Relaxed structures: Pnma Ru4Si3(010) on P63/mmc Ru(10-10)

1 cell of Ru4Si3(010) on 8 of Ru(10-10), with [100] along [1-210]; the film is strained by +4.4% and −0.2% in the plane and −1.4% along its normal. The learned potential PET-MAD placed the film on the substrate, for up to three pairs of terminations. DFT then relaxed up to 6 Å on each side of the interface, with the rest of the substrate held and the rest of the film rigid, and the same atoms of each slab alone.

The interface (128 Ru and 36 Si atoms), relaxed in r2SCAN+rVV10:
164
Lattice="5.3983 0 0 0 17.0677 0 0 0 35.84" pbc="T T F"
Ru 0.001 3.196 7.047
Ru 2.7 3.196 7.047
Ru 0.001 7.463 7.047
Ru 2.7 7.463 7.047
Ru 0.001 11.73 7.047
Ru 2.7 11.73 7.047
Ru 0.001 15.996 7.047
Ru 2.7 15.996 7.047
Ru 1.352 1.063 7.709
Ru 4.051 1.063 7.709
Ru 1.352 5.33 7.709
Ru 4.051 5.33 7.709
Ru 1.352 9.597 7.709
Ru 4.051 9.597 7.709
Ru 1.352 13.863 7.709
Ru 4.051 13.863 7.709
Ru 1.349 3.199 9.233
Ru 4.048 3.199 9.233
Ru 1.349 7.466 9.233
Ru 4.048 7.466 9.233
Ru 1.349 11.732 9.233
Ru 4.048 11.732 9.233
Ru 1.349 15.999 9.233
Ru 4.048 15.999 9.233
Ru 0 1.065 10.002
Ru 2.699 1.065 10.002
Ru 0 5.332 10.002
Ru 2.699 5.332 10.002
Ru 0 9.598 10.002
Ru 2.699 9.598 10.002
Ru 0 13.865 10.002
Ru 2.699 13.865 10.002
Ru 2.698 3.2 11.587
Ru 5.397 3.2 11.587
Ru 2.698 7.466 11.587
Ru 5.397 7.466 11.587
Ru 2.698 11.733 11.587
Ru 5.397 11.733 11.587
Ru 2.698 16 11.587
Ru 5.397 16 11.587
Ru 1.35 1.076 12.339
Ru 4.051 1.073 12.344
Ru 1.352 9.592 12.344
Ru 4.049 9.589 12.339
Ru 1.345 13.867 12.337
Ru 4.044 13.866 12.337
Ru 1.347 5.333 12.366
Ru 4.046 5.333 12.365
Ru 1.359 11.736 13.909
Ru 4.052 11.741 13.912
Ru 1.353 15.991 13.912
Ru 4.058 15.997 13.909
Ru 1.357 3.211 13.954
Ru 4.053 3.206 13.96
Ru 1.353 7.459 13.96
Ru 4.056 7.454 13.954
Ru 2.691 13.861 14.648
Ru 5.39 13.872 14.648
Ru 0.034 1.074 14.664
Ru 2.725 1.058 14.652
Ru 2.68 5.323 14.732
Ru 5.379 5.342 14.732
Ru 0.026 9.607 14.652
Ru 2.732 9.591 14.664
Ru 2.732 11.758 16.219
Ru 5.36 11.78 16.212
Ru 0.033 15.974 16.218
Ru 2.661 15.952 16.212
Ru 2.712 3.175 16.289
Ru 5.354 3.193 16.256
Ru 0.013 7.489 16.289
Ru 2.654 7.472 16.257
Ru 4.087 0.94 16.876
Ru 1.377 1.05 16.917
Ru 4.076 9.614 16.917
Ru 1.386 9.725 16.875
Ru 1.304 5.234 17.042
Ru 4.003 5.43 17.042
Ru 3.986 13.849 16.984
Ru 1.287 13.883 16.984
Si 1.247 11.595 18.524
Si 3.947 16.135 18.523
Ru 4.2 11.536 18.735
Ru 1.501 16.194 18.735
Si 0.375 1.754 18.88
Si 2.35 4.049 18.885
Ru 4.949 3.977 18.909
Si 5.049 6.614 18.885
Ru 2.25 6.686 18.909
Si 3.073 8.908 18.88
Ru 3.155 1.721 19.005
Ru 0.458 8.942 19.005
Ru 2.436 13.601 19.184
Ru 5.135 14.128 19.184
Si 2.118 0.507 20.796
Ru 5.09 0.523 20.802
Ru 2.39 10.141 20.802
Si 4.817 10.155 20.795
Si 4.215 2.831 20.911
Ru 1.389 2.912 20.871
Ru 3.241 5.075 20.895
Ru 0.542 5.589 20.896
Si 1.517 7.832 20.912
Ru 4.088 7.752 20.87
Ru 0.616 12.278 20.856
Ru 3.316 15.451 20.855
Si 3.706 12.838 20.983
Si 1.008 14.892 20.982
Ru 3.206 1.547 22.802
Si 0.622 1.598 22.815
Si 1.979 4.357 22.843
Si 4.678 6.306 22.843
Ru 0.505 9.117 22.802
Si 3.32 9.065 22.816
Ru 2.292 13.605 22.809
Ru 4.991 14.125 22.809
Ru 1.397 16.331 22.848
Ru 5.002 3.843 22.86
Ru 2.303 6.82 22.862
Si 1.478 11.339 22.863
Ru 4.094 11.398 22.85
Si 4.176 16.391 22.862
Si 2.265 0.517 24.807
Ru 5.088 0.522 24.823
Si 4.166 2.802 24.791
Ru 1.465 2.875 24.808
Ru 3.3 5.072 24.789
Ru 0.601 5.59 24.787
Ru 4.166 7.788 24.809
Si 1.458 7.861 24.792
Ru 2.385 10.138 24.825
Si 4.964 10.144 24.81
Ru 0.552 12.392 24.801
Si 3.517 12.83 24.778
Si 0.82 14.9 24.779
Ru 3.252 15.339 24.801
Ru 5.007 3.892 26.748
Si 2.058 4.249 26.743
Si 4.753 6.405 26.742
Ru 2.303 6.773 26.746
Ru 2.242 13.616 26.689
Ru 4.941 14.114 26.689
Si 0.598 1.615 26.82
Ru 3.209 1.613 26.777
Si 3.298 9.045 26.821
Ru 0.503 9.053 26.787
Ru 4.148 11.425 26.756
Ru 1.455 16.309 26.759
Si 1.293 11.382 26.861
Si 3.991 16.346 26.86
Ru 3.343 5.055 28.56
Ru 0.646 5.605 28.56
Ru 5.052 0.428 28.689
Ru 1.473 2.868 28.661
Ru 4.172 7.783 28.661
Ru 2.361 10.234 28.691
Si 3.247 12.63 28.653
Si 0.54 15.103 28.651
Si 2.292 0.448 28.772
Si 4.373 2.882 28.823
Si 1.675 7.779 28.823
Si 4.967 10.224 28.775
Ru 0.477 12.585 28.755
Ru 3.175 15.141 28.757

The strained slab of Pnma Ru4Si3(010) alone (48 Ru and 36 Si atoms), relaxed in r2SCAN+rVV10:
84
Lattice="5.3983 0 0 0 17.0677 0 0 0 23.04" pbc="T T F"
Si 1.23 11.391 6.539
Si 3.929 16.334 6.539
Si 0.62 1.674 6.566
Ru 3.219 1.707 6.627
Ru 5.116 4.014 6.616
Ru 2.417 6.645 6.616
Ru 0.52 8.95 6.627
Si 3.316 8.986 6.566
Si 2.294 4.12 6.694
Si 4.994 6.537 6.695
Ru 4.11 11.406 6.67
Ru 1.412 16.319 6.67
Ru 2.233 13.592 6.79
Ru 4.933 14.133 6.788
Si 2.249 0.526 8.512
Si 4.232 2.828 8.504
Si 1.533 7.829 8.504
Si 4.947 10.132 8.511
Ru 5.079 0.552 8.571
Ru 1.456 2.89 8.608
Ru 3.345 5.095 8.645
Ru 0.646 5.564 8.645
Ru 4.154 7.769 8.607
Ru 2.378 10.107 8.572
Ru 0.578 12.377 8.603
Si 3.588 12.827 8.589
Si 0.888 14.898 8.588
Ru 3.278 15.348 8.602
Si 0.66 1.592 10.55
Ru 3.205 1.566 10.531
Ru 5.034 3.829 10.538
Ru 2.335 6.83 10.54
Ru 0.505 9.092 10.531
Ru 4.093 11.414 10.54
Ru 2.29 13.601 10.532
Ru 4.989 14.124 10.532
Ru 1.395 16.31 10.538
Si 4.16 16.397 10.55
Si 2.03 4.34 10.563
Si 4.729 6.319 10.563
Si 3.358 9.065 10.551
Si 1.46 11.328 10.551
Si 2.276 0.515 12.511
Ru 5.099 0.519 12.526
Si 4.177 2.799 12.495
Ru 1.476 2.873 12.512
Ru 3.311 5.07 12.492
Ru 0.612 5.587 12.49
Ru 4.177 7.785 12.513
Si 1.469 7.859 12.495
Ru 2.395 10.135 12.528
Si 4.974 10.142 12.513
Ru 0.562 12.389 12.505
Si 3.528 12.828 12.482
Si 0.83 14.898 12.482
Ru 3.262 15.337 12.505
Si 2.068 4.247 14.446
Si 4.763 6.402 14.445
Ru 2.314 6.771 14.449
Ru 2.252 13.613 14.392
Ru 4.952 14.111 14.392
Si 0.609 1.613 14.523
Ru 3.22 1.611 14.481
Ru 5.017 3.889 14.451
Si 3.308 9.043 14.524
Ru 0.514 9.051 14.49
Ru 4.159 11.423 14.459
Ru 1.466 16.306 14.462
Si 1.303 11.38 14.564
Si 4.002 16.344 14.564
Ru 3.353 5.052 16.263
Ru 0.657 5.603 16.263
Ru 5.062 0.426 16.392
Ru 1.483 2.865 16.365
Ru 4.183 7.78 16.364
Ru 2.372 10.231 16.394
Si 3.258 12.627 16.357
Si 0.551 15.101 16.354
Si 2.303 0.445 16.475
Si 4.383 2.879 16.527
Si 1.686 7.776 16.526
Si 4.978 10.221 16.478
Ru 0.488 12.583 16.458
Ru 3.185 15.139 16.46
